Relaxed surfaces of Bi3Ga5O12 (Ia-3d)

Miller indices refer to the conventional cell with roughly a = 12.5 Å. A slab's termination, or an adsorbate's site, needn't be the most stable one. Unless it was free, the lattice is the bulk crystal's, which may come from another functional.

A (100) slab with Bi5GaO10 beyond the crystal's formula (Bi50Ga76O190, net moment 2 μB), relaxed in r2SCAN:
316
Lattice="17.7255 0 0 0 17.7255 0 0 0 26.9938" pbc="T T F"
Bi 6.637 6.545 7.292
Bi 15.532 6.64 7.319
Bi 6.608 15.583 7.29
O 17.036 13.434 7.539
O 7.878 4.702 7.6
O 17.35 5.498 7.598
O 5.543 8.449 7.604
O 13.62 17.519 7.561
O 13.633 8.016 7.708
O 8.481 14.285 7.687
O 4.751 16.577 7.654
O 10.402 8.078 8.204
O 11.69 14.391 8.247
O 1.59 16.728 8.241
O 7.805 1.537 8.32
O 14.282 2.9 8.313
O 2.82 5.495 8.308
O 16.641 10.359 8.348
O 5.578 11.711 8.395
O 2.798 12.494 8.364
O 10.625 0.715 8.491
O 0.67 1.699 8.533
O 3.689 2.684 8.468
O 11.523 3.709 8.498
O 1.72 9.581 8.47
O 12.576 11.601 8.578
Bi 0.819 14.437 8.6
Ga 14.261 1.091 8.666
Ga 5.74 9.87 8.709
Ga 16.63 12.159 8.728
Bi 5.449 1.234 8.845
Bi 16.636 3.101 8.802
Ga 7.711 3.321 8.771
Bi 10.086 5.344 8.802
Ga 1.026 5.571 8.767
Bi 3.187 7.85 8.818
Ga 12.153 7.787 8.759
Bi 14.312 10.034 8.813
Ga 9.913 14.465 8.812
Ga 3.321 16.498 8.813
Bi 7.645 12.36 8.863
Bi 12.256 16.525 8.855
Ga 8.912 0.135 9.003
Ga 13.246 4.332 9.008
Ga 4.219 4.407 8.988
O 14.83 5.471 8.968
O 5.416 5.948 8.957
O 7.815 7.109 9.029
O 16.128 7.828 9.001
Ga 0.014 8.972 9.029
O 7.636 9.962 9.045
Ga 4.377 13.183 9.015
Ga 13.178 13.348 9.004
O 6.089 14.243 8.983
O 7.278 16.714 8.978
Ga 0.089 17.649 8.985
Ga 8.922 8.629 9.099
O 16.051 0.954 9.18
O 16.959 15.955 9.218
O 13.987 15.036 9.291
O 12.165 6.039 9.4
O 5.978 3.32 9.473
O 1.074 7.307 9.463
O 14.908 12.354 9.478
O 9.944 16.177 9.503
O 3.458 14.828 9.601
Bi 2.208 11.189 9.913
O 3.698 0.194 10.027
Bi 2.18 2.158 10.026
O 9.071 3.743 10.022
O 0.705 4.203 10.007
O 4.364 9.57 9.98
O 0.229 12.591 10.042
O 13.066 0.721 10.097
Bi 11.106 2.103 10.054
O 12.55 9.1 10.061
O 9.593 13.116 10.074
Ga 15.491 15.524 10.226
Ga 6.564 6.564 10.341
Ga 15.469 6.639 10.331
Bi 11.234 11.149 10.303
Ga 6.643 15.539 10.325
O 0.731 0.187 10.78
O 9.026 0.752 10.782
O 13.143 3.742 10.791
O 3.715 4.293 10.789
O 9.563 8.983 10.801
O 0.126 9.567 10.806
O 4.271 12.54 10.788
O 12.429 13.071 10.773
O 16.133 3.379 11.119
O 7.24 12.322 11.126
O 6.014 1.017 11.167
O 9.861 6.002 11.206
O 3.438 7.292 11.153
O 14.862 9.884 11.177
O 12.248 16.14 11.301
O 1.049 14.869 11.354
O 7.096 5.291 11.537
O 16.78 6.111 11.498
O 14.165 7.131 11.509
O 6.178 7.961 11.459
O 15.963 14.156 11.483
O 7.961 15.043 11.486
O 5.337 16.015 11.499
O 15.045 16.834 11.502
Ga 0.018 4.423 11.83
Ga 4.465 8.887 11.811
Bi 14.544 12.354 11.841
Ga 4.42 0.008 11.888
Ga 13.316 0.004 11.897
Ga 8.858 4.412 11.895
Ga 13.279 8.866 11.877
Ga 0.039 13.282 11.912
Ga 8.884 13.346 11.904
Bi 3.251 14.345 11.883
Ga 7.697 1.125 11.982
Bi 5.398 3.284 12.025
Ga 14.471 3.304 11.962
Ga 3.29 5.617 11.965
Ga 9.977 7.667 12.015
Bi 1.157 7.949 12.045
Ga 16.529 9.993 11.99
Ga 5.588 12.194 11.995
Ga 12.155 14.419 12.016
Ga 1.118 16.584 11.983
Bi 10.028 16.725 12.043
Bi 16.757 1.14 12.061
Bi 12.118 5.391 12.078
Bi 7.95 10.038 12.116
O 12.308 10.62 12.225
O 2.683 9.641 12.35
O 11.532 0.81 12.383
O 3.633 1.781 12.353
O 0.778 2.662 12.368
O 10.623 3.649 12.405
O 9.656 11.524 12.376
O 1.761 12.487 12.369
O 14.333 1.587 12.62
O 7.828 2.868 12.577
O 1.556 5.452 12.57
O 11.709 7.808 12.597
O 5.466 10.443 12.607
O 16.655 11.747 12.553
O 10.417 14.359 12.582
O 2.864 16.713 12.566
O 4.594 5.242 13.245
O 13.523 14.064 13.205
O 17.53 17.015 13.233
O 14.092 4.593 13.261
O 8.679 8.157 13.26
O 17.029 8.763 13.277
O 5.248 13.449 13.297
O 8.088 17.578 13.264
Ga 2.231 11.079 13.439
Ga 2.217 2.217 13.482
Ga 11.077 2.217 13.512
Bi 15.51 6.539 13.497
Bi 6.647 6.635 13.497
Bi 6.647 15.482 13.497
Bi 15.51 15.565 13.497
Ga 11.063 11.079 13.555
O 16.928 4.593 13.733
O 8.7 5.242 13.749
O 4.615 8.157 13.734
O 13.99 8.763 13.717
O 8.046 13.449 13.697
O 5.207 17.578 13.73
O 17.496 14.064 13.788
O 13.49 17.015 13.761
O 16.687 1.587 14.374
O 5.466 2.868 14.417
O 11.738 5.452 14.424
O 1.585 7.808 14.397
O 7.828 10.443 14.387
O 14.365 11.747 14.441
O 2.877 14.359 14.412
O 10.43 16.713 14.427
O 1.762 0.81 14.61
O 9.661 1.781 14.64
O 12.516 2.662 14.626
O 2.671 3.649 14.589
O 10.611 9.641 14.644
O 3.638 11.524 14.618
O 11.533 12.487 14.625
O 0.986 10.62 14.769
Bi 14.262 1.14 14.933
Bi 1.176 5.391 14.916
Bi 12.137 7.949 14.949
Bi 5.345 10.038 14.878
Ga 5.597 1.125 15.012
Bi 7.896 3.284 14.969
Ga 16.549 3.304 15.031
Ga 10.004 5.617 15.028
Ga 3.317 7.667 14.979
Ga 14.491 9.993 15.003
Ga 7.706 12.194 14.998
Ga 1.14 14.419 14.978
Ga 12.176 16.584 15.011
Bi 3.267 16.725 14.951
Ga 8.875 0.008 15.106
Ga 17.703 0.004 15.097
Ga 4.436 4.412 15.099
Ga 0.015 8.866 15.117
Ga 4.411 13.346 15.09
Ga 13.255 13.282 15.082
Bi 10.043 14.345 15.111
Ga 13.276 4.423 15.164
Ga 8.83 8.887 15.183
Bi 16.476 12.354 15.153
O 6.198 5.291 15.457
O 14.24 6.111 15.496
O 16.854 7.131 15.485
O 7.116 7.961 15.535
O 15.057 14.156 15.511
O 5.333 15.043 15.507
O 7.957 16.015 15.494
O 15.974 16.834 15.492
O 12.245 14.869 15.64
O 1.046 16.14 15.693
O 7.28 1.017 15.827
O 3.433 6.002 15.788
O 9.856 7.292 15.841
O 16.158 9.884 15.816
O 14.887 3.379 15.875
O 6.054 12.322 15.868
O 12.563 0.187 16.214
O 4.268 0.752 16.212
O 0.152 3.742 16.203
O 9.579 4.293 16.205
O 3.731 8.983 16.193
O 13.168 9.567 16.188
O 9.023 12.54 16.206
O 0.865 13.071 16.221
Ga 6.73 6.564 16.653
Ga 15.551 6.639 16.663
Bi 2.061 11.149 16.691
Ga 6.651 15.539 16.669
Ga 15.528 15.524 16.768
O 0.228 0.721 16.897
Bi 2.188 2.103 16.94
O 0.744 9.1 16.932
O 3.701 13.116 16.919
O 9.596 0.194 16.967
Bi 11.114 2.158 16.968
O 4.223 3.743 16.972
O 12.589 4.203 16.987
O 8.93 9.57 17.014
O 13.065 12.591 16.952
Bi 11.086 11.189 17.08
O 9.836 14.828 17.393
O 7.316 3.32 17.521
O 12.22 7.307 17.531
O 16.112 12.354 17.515
O 3.35 16.177 17.491
O 1.129 6.039 17.593
O 17.033 15.036 17.703
O 14.968 0.954 17.814
O 14.06 15.955 17.776
Ga 4.372 8.629 17.895
O 5.658 9.962 17.949
Ga 4.382 0.135 17.991
Ga 0.049 4.332 17.986
Ga 9.075 4.407 18.006
O 16.189 5.471 18.026
O 7.878 5.948 18.037
O 5.479 7.109 17.965
O 14.892 7.828 17.993
Ga 13.28 8.972 17.965
Ga 8.917 13.183 17.978
Ga 0.116 13.348 17.989
O 7.206 14.243 18.011
O 6.017 16.714 18.015
Ga 13.205 17.649 18.009
Bi 7.845 1.234 18.149
Bi 5.649 12.36 18.131
Bi 1.038 16.525 18.138
Bi 14.384 3.101 18.192
Ga 5.583 3.321 18.223
Bi 3.208 5.344 18.192
Ga 12.268 5.571 18.226
Ga 1.141 7.787 18.235
Bi 10.107 7.85 18.175
Bi 16.708 10.034 18.18
Ga 3.381 14.465 18.182
Ga 9.973 16.498 18.18
Ga 16.758 1.091 18.328
Ga 7.554 9.87 18.285
Ga 14.389 12.159 18.266
O 0.718 11.601 18.416
Bi 12.476 14.437 18.394
O 2.67 0.715 18.502
O 12.624 1.699 18.461
O 9.605 2.684 18.525
O 1.771 3.709 18.495
O 11.574 9.581 18.524
O 14.379 10.359 18.646
O 7.717 11.711 18.599
O 10.496 12.494 18.63
O 5.49 1.537 18.673
O 16.738 2.9 18.681
O 10.474 5.495 18.686
O 1.604 14.391 18.747
O 2.892 8.078 18.79
O 11.705 16.728 18.753
O 17.387 8.016 19.286
O 4.813 14.285 19.307
O 8.543 16.577 19.339
O 5.416 4.702 19.394
O 13.669 5.498 19.396
O 7.751 8.449 19.39
O 17.4 17.519 19.433
O 13.984 13.434 19.455
Bi 6.657 6.545 19.702
Bi 15.488 6.64 19.675
Bi 6.686 15.583 19.704
